Relaxed structures from a DFT study of these cases:
- an O vacancy with added NH near the interface of amorphous HfO2 on amorphous In3GaZn2O8
- an O vacancy near the interface of amorphous HfO2 on amorphous In3GaZn2O8

They can include metastable forms and reference structures, such as a clean host or a free molecule. Learned potentials proposed many of the starting structures, and made any amorphous part.

A periodic cell (Ga10HHf40In30NO159Zn20, charge +4), relaxed in r2SCAN:
261
Lattice="11 0 0 0 11 0 0 0 26.6804" pbc="T T T"
O 4.328 5.715 0.341
In 1.754 9.257 0.27
O 5.111 10.984 0.535
Ga 0.848 4.092 0.751
O 3.488 8.241 0.762
In 9.632 1.825 0.944
O 10.544 5.41 0.905
Zn 5.108 1.871 1.067
O 0.433 7.786 1.143
O 6.974 5.283 1.439
Zn 6.93 7.384 1.429
O 7.46 9.63 1.49
O 8.879 7.337 1.578
In 9.657 9.408 1.796
O 0.601 2.616 1.898
O 0.758 10.207 1.921
In 1.908 0.953 2.023
In 4.892 9.486 1.989
O 1.942 5.01 2.068
In 3.683 6.474 2.138
Zn 7.24 0.371 2.281
In 8.889 5.266 2.275
O 3.602 2.154 2.405
Ga 0.758 6.462 2.417
O 9.265 0.425 2.509
Zn 5.95 4.098 2.53
O 6.403 2.23 2.55
O 9.156 3.206 2.705
O 5.415 7.584 2.787
O 3.196 10.415 2.978
Zn 3.036 3.756 3.31
O 2.15 7.3 3.357
O 4.591 4.992 3.547
O 5.87 10.646 3.601
O 10.542 5.863 3.668
In 1.614 9.236 3.721
Zn 4.378 0.878 3.778
Zn 7.853 2.316 3.877
In 0.012 3.431 3.877
O 10.343 9.102 3.866
O 7.902 5.647 4.145
O 0.812 1.292 4.177
In 10.094 0.141 4.526
In 9.325 7.378 4.649
In 5.85 6.59 4.651
O 1.883 3.75 4.918
O 8.13 0.61 4.973
O 7.368 8.06 4.998
In 6.748 9.922 5.401
O 3.729 1.487 5.454
O 7.137 3.033 5.545
O 9.82 3.615 5.571
Ga 8.12 4.643 5.708
O 3.968 6.932 5.792
O 1.964 9.297 5.799
In 1.707 1.626 6.087
In 2.758 5.249 6.139
O 6.341 5.397 6.291
O 10.046 8.211 6.426
O 4.831 9.789 6.433
Zn 5.521 3.498 6.502
Ga 3.473 8.527 6.523
O 10.87 0.347 6.554
Ga 4.399 0.538 6.883
In 7.75 1.444 6.89
Zn 0.394 9.481 6.92
O 8.97 5.591 7.106
O 3.872 3.949 7.297
O 1.097 5.695 7.256
O 7.496 10.418 7.344
O 5.721 1.624 7.546
In 10.614 4.193 7.478
Ga 9.266 7.299 7.761
O 2.847 0.612 7.87
O 0.97 2.549 7.95
O 9.163 2.354 8.024
Zn 6.785 6.001 8.063
O 3.005 8.245 8.379
O 7.642 7.658 8.498
O 6.713 4.065 8.636
Zn 1.395 6.978 8.621
In 10.596 0.937 8.656
O 0.575 9.993 8.905
O 10.514 7.394 9.125
Zn 2.432 2.228 9.17
In 4.736 4.357 9.198
In 7.05 9.543 9.161
In 2.759 10.136 9.393
Zn 5.625 1.347 9.533
O 10.08 4.571 9.541
O 3.057 5.457 9.634
In 8.303 3.273 9.738
O 5.016 10.476 9.664
O 5.598 6.33 9.771
O 9.025 10.206 9.898
O 4.164 2.539 10.061
Ga 10.421 8.979 10.061
In 3.853 7.333 10.29
O 7.285 1.573 10.428
O 2.044 0.647 10.633
O 10.011 1.889 10.591
O 1.598 7.232 10.703
Ga 9.606 5.758 10.833
In 1.631 5.151 11.054
O 6.462 8.862 11.13
O 8.934 7.413 11.191
O 1.872 3.141 11.321
O 3.37 9.117 11.349
O 7.969 4.829 11.368
In 6.862 6.779 11.418
In 8.72 0.509 11.577
Ga 5.059 10.009 11.606
O 0.023 9.33 11.827
In 3.356 1.75 11.922
Zn 0.944 0.012 12.115
O 10.765 5.019 12.113
In 10.971 2.874 12.17
O 5.158 0.817 12.301
H 6.847 1.881 12.278
O 4.904 6.77 12.489
In 1.554 7.997 12.635
O 5.233 4.155 12.769
In 9.229 8.411 13.014
O 10.578 1.042 13.113
O 7.447 1.856 13.063
Zn 7.962 3.858 13.076
O 2.153 5.819 13.056
O 8.351 10.255 13.198
Ga 3.899 5.534 13.392
O 2.335 0.629 13.492
O 5.173 9.757 13.584
N 6.055 4.012 13.689
O 7.574 7.23 13.712
O 10.825 7.277 13.694
Zn 5.794 7.962 13.946
O 0.913 3.401 14.049
Hf 6.182 0.452 14.288
O 9.31 4.239 14.304
Hf 0.15 5.356 14.296
O 2.554 8.322 14.439
Zn 3.355 10.131 14.412
Zn 9.506 0.189 14.71
Hf 0.954 1.542 14.937
O 5.035 1.949 15.152
O 4.164 5.303 15.17
O 0.255 10.538 15.364
O 7.793 0.255 15.528
Zn 8.157 6.639 15.479
O 5.005 7.914 15.692
O 10.17 1.986 15.752
O 1.486 5.901 15.838
Hf 3.179 7.078 15.861
Hf 5.581 3.877 15.952
O 9.93 5.83 15.997
O 5.428 10.652 16.064
O 2.772 10.66 16.225
O 2.26 2.215 16.273
Hf 9.219 3.692 16.34
O 6.801 5.439 16.279
O 7.358 2.801 16.354
Hf 4.119 1.047 16.912
O 7.653 7.924 16.98
Hf 1.112 9.675 16.969
Hf 5.814 8.963 17.231
Hf 7.756 0.968 17.394
O 4.295 3.418 17.381
O 2.484 8.069 17.434
O 10.678 8.146 17.437
O 0.065 4.007 17.464
Hf 0.321 6.161 17.566
O 9.5 10.698 17.718
Hf 2.014 3.291 17.933
O 8.675 4.746 18.043
O 5.866 1.296 18.248
O 9.136 2.128 18.309
Hf 7.088 6.014 18.276
O 5.234 7.432 18.392
Hf 8.97 8.823 18.407
O 4.448 9.996 18.498
O 7.179 10.067 18.484
O 2.014 5.218 18.62
O 1.183 10.714 18.611
O 3.267 1.785 18.712
O 5.938 4.72 19.061
O 0.811 2.194 19.174
Hf 10.385 0.61 19.362
Hf 5.166 2.968 19.477
Hf 9.995 3.712 19.451
O 10.612 5.886 19.486
O 8.264 7.207 19.494
Hf 3.586 8.239 19.486
O 1.506 7.813 19.883
O 9.954 9.507 20.05
Hf 5.846 10.751 20.073
Hf 2.419 0.733 20.237
O 6.772 2.43 20.497
O 8.565 4.558 20.603
Hf 1.491 5.851 20.623
O 3.625 6.538 20.577
O 4.473 1.073 20.771
O 9.721 2.031 20.759
O 2.679 9.8 20.833
O 5.021 9.08 20.91
O 0.536 0.248 21.099
O 4.255 3.724 21.116
O 0.379 4.065 21.058
Hf 9.243 6.351 21.175
Hf 0.655 9.109 21.284
O 7.315 10.642 21.362
O 2.24 2.008 21.798
O 0.058 7.001 21.877
Hf 7.507 3.474 21.996
O 8.01 7.626 22.111
Hf 0.23 2.223 22.166
Hf 4.378 5.538 22.216
O 6.394 5.196 22.363
O 2.244 5.681 22.499
Hf 4.137 2.198 22.696
Hf 3.87 9.175 22.675
Hf 8.178 9.542 22.702
O 10.189 9.394 22.848
O 1.94 8.592 22.88
O 8.836 5.323 23.031
O 4.164 0.078 23.154
O 6.194 2.381 23.245
O 8.926 2.621 23.295
O 4.779 7.386 23.255
O 4.024 4.093 23.611
O 0.569 0.715 23.762
Hf 7.249 6.579 23.814
Hf 1.352 6.864 23.848
O 0.447 3.311 23.859
O 7.247 8.644 24.286
O 8.603 10.933 24.273
O 3.231 1.894 24.603
Hf 9.709 4.242 24.587
Hf 7.516 1.717 24.705
Hf 10.497 10.263 24.732
O 6.131 0.203 24.928
O 10.934 5.924 24.911
O 3.759 9.216 24.891
O 5.753 5.804 25.009
O 2.81 6.305 25.049
Hf 4.133 0.153 25.297
Hf 1.173 1.91 25.304
O 0.584 8.51 25.268
O 8.035 3.519 25.51
O 8.442 6.239 25.461
Hf 3.863 4.294 25.594
Hf 4.484 7.377 25.63
Hf 7.268 9.897 26.099
O 10.857 0.564 26.246
O 10.591 3.128 26.208
O 9.285 9.157 26.226
O 5.311 3.115 26.315
O 2.17 3.533 26.3
Zn 6.729 4.67 26.322
Hf 10.051 7.14 26.359
O 2.404 0.329 26.528
O 6.044 8.282 26.592
O 7.919 0.962 26.663

A periodic cell (Ga10HHf40In30NO159Zn20, charge +4), relaxed in r2SCAN:
261
Lattice="11 0 0 0 11 0 0 0 26.6804" pbc="T T T"
O 4.348 5.747 0.344
In 1.72 9.253 0.265
O 5.077 0.003 0.53
Ga 0.835 4.076 0.742
O 3.465 8.268 0.754
In 9.638 1.819 0.935
O 10.506 5.386 0.903
Zn 5.045 1.873 1.073
O 0.412 7.774 1.15
O 6.987 5.309 1.435
Zn 6.915 7.404 1.438
O 7.423 9.638 1.495
O 8.863 7.338 1.669
In 9.631 9.385 1.786
O 0.599 2.606 1.924
O 0.72 10.195 1.932
In 1.891 0.937 1.995
O 1.946 5.052 1.972
In 4.852 9.512 1.974
In 3.646 6.518 2.112
Zn 7.21 0.422 2.212
In 8.876 5.226 2.301
O 3.58 2.131 2.447
Zn 5.883 4.122 2.432
Ga 0.729 6.436 2.417
O 9.248 0.395 2.455
O 6.41 2.277 2.475
O 9.155 3.177 2.749
O 5.376 7.615 2.776
O 3.136 10.406 3.008
Zn 3.004 3.792 3.228
O 2.106 7.284 3.377
O 4.574 5.022 3.493
O 5.787 10.713 3.552
O 10.516 5.838 3.665
In 1.561 9.216 3.725
Zn 4.254 0.871 3.874
Zn 7.738 2.417 3.881
In 10.991 3.385 3.95
O 10.303 9.077 3.92
O 7.902 5.593 4.228
O 0.741 1.258 4.269
In 9.983 0.133 4.455
In 5.777 6.57 4.62
In 9.226 7.352 4.56
O 1.857 3.884 4.763
O 8.027 0.665 4.857
O 7.286 8.061 4.913
In 6.637 9.916 5.284
O 3.627 1.311 5.609
O 7.003 3.075 5.599
O 9.753 3.58 5.637
Ga 8.065 4.612 5.819
O 3.885 6.947 5.767
O 1.867 9.323 5.841
In 2.629 5.281 6.059
In 1.617 1.063 6.191
O 6.321 5.492 6.318
O 10.653 0.033 6.506
O 9.868 7.81 6.504
O 4.826 9.697 6.527
Ga 3.386 8.504 6.586
In 7.673 1.418 6.779
Zn 5.455 3.553 6.759
Zn 0.19 9.147 6.87
Ga 4.385 0.434 7.068
O 7.529 10.354 7.16
O 0.974 5.525 7.28
O 3.772 4.179 7.379
In 10.659 3.911 7.542
O 8.772 5.141 7.543
O 5.708 1.602 7.575
O 0.842 2.184 7.9
Ga 9.095 6.939 7.865
O 2.78 0.307 7.957
O 8.968 2.227 8.126
Zn 6.198 6.094 8.079
O 2.897 8.083 8.389
In 10.311 0.601 8.54
O 6.242 4.124 8.707
O 7.497 7.476 8.696
Zn 1.336 6.633 8.791
O 0.379 9.719 8.84
In 6.983 9.553 8.967
O 10.368 7.011 9.218
Zn 2.199 1.944 9.286
In 8.101 3.704 9.426
In 4.244 4.393 9.419
In 2.438 9.876 9.485
Zn 5.731 1.563 9.589
O 8.934 10.091 9.708
O 5.316 10.655 9.65
O 10.161 4.219 9.758
O 5.245 6.371 9.849
O 4.033 2.41 9.914
O 2.547 5.517 10.004
Ga 10.452 8.779 10.242
O 10.297 1.264 10.54
In 3.528 7.31 10.502
O 2.174 0.49 10.715
O 7.357 2.106 10.651
Ga 9.901 5.94 10.743
O 1.289 7.894 10.665
In 7.013 7.026 10.91
O 8.123 5.246 11.023
O 1.692 2.962 11.121
O 6.596 8.988 11.131
In 8.518 0.46 11.255
O 9.189 7.667 11.324
O 3.537 9.186 11.34
In 10.674 3.069 11.524
Ga 5.167 10.115 11.544
In 3.467 1.877 11.928
Zn 0.722 0.42 11.955
In 2.069 4.791 11.979
O 10.872 9.671 12.028
O 10.898 5.195 12.132
O 4.122 3.989 12.221
O 5.322 0.886 12.293
H 6.054 2.651 12.25
N 6.94 3.037 12.636
O 3.08 6.565 12.708
In 1.503 8.289 12.691
O 6.165 6.276 12.855
Zn 7.746 4.983 12.954
O 10.657 1.627 13.105
In 9.283 8.792 13.136
O 8.085 10.662 13.053
Ga 4.556 5.451 13.209
O 2.441 0.908 13.514
O 7.392 2.283 13.51
O 5.198 9.775 13.571
O 10.891 7.402 13.745
O 1.267 3.95 13.884
Zn 6.034 8.048 13.99
Hf 6.334 0.405 14.249
O 9.008 4.735 14.317
O 7.894 7.913 14.253
Zn 3.385 10.346 14.324
Hf 10.952 5.522 14.376
O 2.355 8.65 14.553
Zn 9.677 0.819 14.712
Hf 1.131 2.057 14.704
O 4.345 5.304 15.025
O 5.133 2.006 15.12
O 0.396 0.014 15.363
O 8.018 0.402 15.461
O 10.365 2.579 15.565
Hf 3.172 7.132 15.608
O 5.004 7.973 15.648
Zn 8.284 6.748 15.655
O 1.498 5.967 15.762
Hf 5.619 3.896 15.938
O 5.711 10.75 16.121
O 2.399 2.379 16.221
O 9.991 5.932 16.212
O 3.004 10.689 16.24
O 6.925 5.412 16.349
O 7.371 2.822 16.375
Hf 9.108 3.911 16.439
Hf 1.212 9.823 16.752
Hf 4.245 1.133 16.88
O 7.622 7.93 17.118
Hf 5.818 8.97 17.239
O 2.5 7.94 17.313
Hf 7.765 0.963 17.368
O 4.513 3.497 17.425
O 10.769 8.287 17.37
O 0.117 4.145 17.565
Hf 0.582 6.366 17.649
O 9.487 10.719 17.692
Hf 1.993 3.34 17.932
O 9.211 2.151 18.201
O 8.616 4.724 18.203
O 5.896 1.313 18.288
Hf 7.052 6.066 18.371
O 5.258 7.417 18.41
Hf 9.03 8.839 18.383
O 4.476 9.97 18.502
O 7.206 10.079 18.504
O 1.242 10.731 18.488
O 3.319 1.854 18.661
O 2.152 5.233 18.673
O 0.856 2.186 19.137
Hf 10.442 0.614 19.287
O 5.962 4.812 19.307
Hf 10.042 3.73 19.441
Hf 3.601 8.211 19.449
Hf 5.216 3.006 19.51
O 10.661 5.92 19.485
O 8.311 7.22 19.527
O 1.503 7.776 19.775
O 10 9.519 20.019
Hf 5.88 10.746 20.065
Hf 2.473 0.726 20.154
O 6.82 2.437 20.51
O 4.497 1.081 20.743
O 9.782 2.004 20.704
O 8.678 4.538 20.707
Hf 1.524 5.83 20.654
O 3.627 6.588 20.652
O 2.696 9.772 20.767
O 5.048 9.072 20.9
O 0.597 0.23 21.028
O 0.46 4.043 21.032
O 4.264 3.715 21.155
Hf 9.28 6.368 21.177
Hf 0.687 9.105 21.235
O 7.326 10.657 21.38
O 2.271 1.971 21.754
O 0.1 7.004 21.878
Hf 7.505 3.492 22.011
Hf 0.276 2.188 22.12
O 8.023 7.626 22.119
Hf 4.396 5.523 22.246
O 6.409 5.205 22.391
O 2.255 5.662 22.537
Hf 3.892 9.159 22.638
Hf 4.143 2.179 22.692
Hf 8.193 9.541 22.692
O 1.956 8.586 22.845
O 10.209 9.406 22.812
O 4.194 0.056 23.13
O 8.855 5.362 23.084
O 6.195 2.372 23.257
O 8.92 2.618 23.282
O 4.797 7.389 23.278
O 4.031 4.073 23.639
O 0.58 0.694 23.733
O 0.448 3.281 23.833
Hf 7.261 6.59 23.825
Hf 1.355 6.876 23.85
O 7.263 8.652 24.288
O 8.613 10.926 24.274
O 3.215 1.849 24.58
Hf 9.725 4.216 24.565
Hf 7.521 1.708 24.695
Hf 10.504 10.254 24.708
O 6.133 0.195 24.935
O 10.931 5.918 24.912
O 3.743 9.209 24.874
O 5.752 5.803 25.006
O 2.805 6.311 25.067
Hf 4.131 0.13 25.282
Hf 1.181 1.895 25.28
O 0.581 8.502 25.257
O 8.047 3.509 25.505
O 8.412 6.261 25.512
Hf 3.856 4.322 25.613
Hf 4.49 7.387 25.611
Hf 7.276 9.887 26.092
O 10.861 0.553 26.223
O 10.604 3.114 26.204
O 9.287 9.14 26.237
O 2.174 3.505 26.298
Zn 6.755 4.686 26.309
O 5.292 3.153 26.361
Hf 10.043 7.111 26.363
O 2.396 0.315 26.533
O 6.036 8.291 26.584
O 7.921 0.956 26.663

A periodic cell (Ga10HHf40In30NO159Zn20, charge +4), relaxed in r2SCAN:
261
Lattice="11 0 0 0 11 0 0 0 26.6804" pbc="T T T"
In 1.736 9.241 0.28
O 4.33 5.712 0.352
O 5.086 10.984 0.53
Ga 0.837 4.07 0.753
O 3.475 8.233 0.757
O 10.517 5.381 0.911
In 9.635 1.811 0.955
Zn 5.058 1.867 1.056
O 0.428 7.762 1.146
O 6.972 5.285 1.44
Zn 6.916 7.378 1.431
O 7.443 9.617 1.483
O 8.869 7.327 1.596
In 9.627 9.39 1.807
O 0.567 2.599 1.907
O 0.715 10.188 1.926
In 1.866 0.936 2.017
O 1.932 5.009 2.034
In 4.863 9.481 1.973
In 3.657 6.473 2.136
Zn 7.216 0.403 2.199
In 8.869 5.256 2.305
O 3.553 2.149 2.373
Ga 0.736 6.434 2.42
O 9.234 0.405 2.502
O 6.368 2.242 2.526
Zn 5.907 4.102 2.488
O 9.115 3.192 2.724
O 5.393 7.584 2.78
O 3.149 10.397 2.964
Zn 2.999 3.747 3.292
O 2.121 7.278 3.365
O 4.564 4.984 3.526
O 5.832 10.678 3.534
Zn 4.329 0.882 3.741
O 10.518 5.859 3.676
In 1.571 9.217 3.719
Zn 7.776 2.333 3.895
In 10.939 3.412 3.917
O 10.297 9.083 3.899
O 0.712 1.299 4.223
O 7.896 5.65 4.198
In 10.007 0.123 4.534
In 5.8 6.587 4.645
In 9.269 7.372 4.652
O 1.818 3.772 4.85
O 8.069 0.668 4.979
O 7.31 8.07 4.994
In 6.687 9.951 5.313
O 3.611 1.472 5.386
O 7.062 3.059 5.564
O 9.767 3.654 5.623
Ga 8.073 4.638 5.772
O 3.896 6.912 5.755
O 1.885 9.219 5.787
In 1.624 1.577 6.125
In 2.581 5.303 6.054
O 6.281 5.419 6.292
Zn 5.394 3.51 6.445
O 4.766 9.758 6.362
O 10.796 0.175 6.541
O 9.931 8.07 6.514
Ga 3.414 8.495 6.511
Ga 4.279 0.494 6.794
In 7.636 1.478 6.945
Zn 0.35 9.303 6.948
O 3.75 4.038 7.195
O 7.447 10.409 7.219
O 0.942 5.636 7.251
O 5.573 1.625 7.412
O 8.791 5.435 7.353
In 10.525 4.073 7.606
O 2.738 0.541 7.79
Ga 9.118 7.187 7.839
O 0.876 2.438 7.946
O 9.091 2.37 8.082
Zn 6.599 6.003 8.065
O 2.902 8.202 8.343
In 10.406 0.698 8.531
O 6.47 4.076 8.695
Zn 1.306 6.772 8.727
O 7.535 7.616 8.711
O 0.553 9.752 8.938
In 4.456 4.423 9.116
In 6.971 9.715 9.059
O 10.352 7.128 9.24
In 2.679 10.136 9.346
Zn 5.394 1.373 9.397
Zn 2.162 2.214 9.369
O 4.87 10.463 9.599
O 7.257 1.259 9.735
O 2.789 5.489 9.702
O 5.355 6.392 9.696
O 9.017 10.105 9.69
In 8.064 3.339 9.752
O 10.073 4.32 9.778
O 4.046 2.586 9.989
In 3.652 7.39 10.211
Ga 10.336 8.85 10.166
O 10.427 1.246 10.522
O 2.286 0.637 10.724
Ga 9.703 5.942 10.727
O 1.415 7.296 10.778
In 6.925 7.085 10.994
O 6.537 9.115 11.076
In 8.5 0.583 11.231
O 1.72 3.172 11.249
O 7.917 5.249 11.161
O 9.075 7.67 11.308
O 3.4 9.085 11.425
In 1.699 5.217 11.459
Ga 5.049 10.115 11.573
In 10.662 2.994 11.71
Zn 0.735 0.309 11.784
O 8.508 2.716 11.82
O 10.975 9.521 11.89
In 3.532 1.947 11.976
H 5.399 3.788 12.056
O 5.431 0.889 12.237
O 10.676 5.192 12.199
O 4.579 3.863 12.562
O 5.531 6.757 12.612
In 1.594 8.263 12.634
Zn 8.235 4.32 12.837
O 8.14 10.624 13.009
O 2.612 6.28 13.053
In 9.311 8.726 13.114
O 10.863 1.383 13.155
Ga 4.306 5.586 13.196
O 2.663 1.03 13.629
O 5.188 9.833 13.608
O 10.922 7.467 13.771
O 1.081 3.872 14
Zn 5.968 8.073 13.989
Hf 6.5 0.337 14.153
O 7.84 7.798 14.152
Hf 0.025 5.565 14.391
Zn 3.411 10.394 14.382
O 9.048 4.658 14.457
O 2.386 8.703 14.539
Zn 9.814 0.624 14.713
Hf 1.179 2.022 14.719
N 6.673 2.566 14.804
O 4.247 5.419 15.041
O 5.241 2.074 15.072
O 8.137 0.246 15.434
O 0.513 10.91 15.409
O 10.353 2.364 15.632
Zn 8.276 6.695 15.607
Hf 3.128 7.186 15.589
O 4.979 8.011 15.68
O 1.506 5.974 15.838
Hf 5.502 4.111 15.866
O 7.295 2.666 16.128
O 10.01 5.909 16.238
O 5.856 10.83 16.154
O 2.494 2.354 16.253
O 3.097 10.67 16.32
Hf 9.266 3.838 16.422
O 6.831 5.455 16.37
Hf 1.289 9.783 16.812
Hf 4.304 1.107 16.995
O 7.646 7.909 17.097
Hf 5.835 8.957 17.238
Hf 7.788 0.774 17.342
O 2.527 7.952 17.348
O 4.601 3.444 17.427
O 10.802 8.259 17.402
O 0.105 4.085 17.545
Hf 0.596 6.356 17.681
O 9.524 10.656 17.703
Hf 1.991 3.293 17.944
O 8.55 4.625 18.136
O 9.119 2.108 18.161
O 5.961 1.301 18.341
Hf 7.054 6.043 18.393
O 5.29 7.434 18.439
Hf 9.059 8.774 18.39
O 4.514 10.004 18.5
O 7.244 10.035 18.526
O 1.264 10.71 18.543
O 3.334 1.844 18.708
O 2.144 5.176 18.694
O 0.831 2.155 19.129
Hf 10.443 0.57 19.305
Hf 9.994 3.683 19.441
O 5.94 4.846 19.366
Hf 5.243 3.017 19.532
O 10.639 5.861 19.476
O 8.325 7.178 19.528
Hf 3.612 8.202 19.466
O 1.495 7.732 19.773
O 10.001 9.485 20.034
Hf 5.9 10.751 20.091
Hf 2.473 0.703 20.195
O 6.817 2.446 20.554
O 3.625 6.577 20.645
O 9.765 1.97 20.688
O 8.637 4.518 20.674
Hf 1.515 5.79 20.663
O 4.502 1.059 20.772
O 2.695 9.742 20.775
O 5.052 9.072 20.907
O 0.588 0.205 21.049
O 0.417 4.015 21.039
O 4.245 3.699 21.158
Hf 9.282 6.325 21.193
Hf 0.687 9.071 21.247
O 7.352 10.646 21.393
O 2.255 1.959 21.774
O 0.1 6.975 21.874
Hf 0.249 2.166 22.143
Hf 7.515 3.492 22.054
O 8.038 7.599 22.123
Hf 4.395 5.511 22.244
O 6.403 5.193 22.411
O 2.253 5.64 22.534
Hf 4.142 2.171 22.705
Hf 3.897 9.14 22.657
Hf 8.21 9.516 22.701
O 1.962 8.561 22.847
O 10.223 9.379 22.825
O 4.177 0.045 23.143
O 8.847 5.312 23.064
O 6.198 2.36 23.27
O 8.947 2.587 23.284
O 4.799 7.368 23.276
O 4.036 4.067 23.638
O 0.579 0.685 23.744
O 0.46 3.272 23.836
Hf 7.258 6.571 23.838
Hf 1.361 6.856 23.862
O 7.266 8.63 24.286
O 8.619 10.904 24.277
O 3.225 1.852 24.596
Hf 9.736 4.204 24.581
Hf 7.526 1.684 24.703
Hf 10.513 10.238 24.726
O 6.137 0.175 24.932
O 10.936 5.903 24.912
O 3.754 9.189 24.88
O 5.758 5.792 25.026
O 2.81 6.287 25.063
Hf 4.131 0.117 25.292
Hf 1.18 1.884 25.294
O 0.596 8.489 25.261
O 8.04 3.499 25.485
O 8.432 6.234 25.49
Hf 3.859 4.29 25.615
Hf 4.486 7.363 25.632
Hf 7.281 9.868 26.09
O 10.854 0.547 26.232
O 10.597 3.104 26.201
O 9.296 9.134 26.228
O 5.311 3.12 26.328
O 2.167 3.502 26.302
Zn 6.751 4.653 26.321
Hf 10.047 7.112 26.37
O 2.391 0.297 26.522
O 6.04 8.275 26.583
O 7.918 0.948 26.672
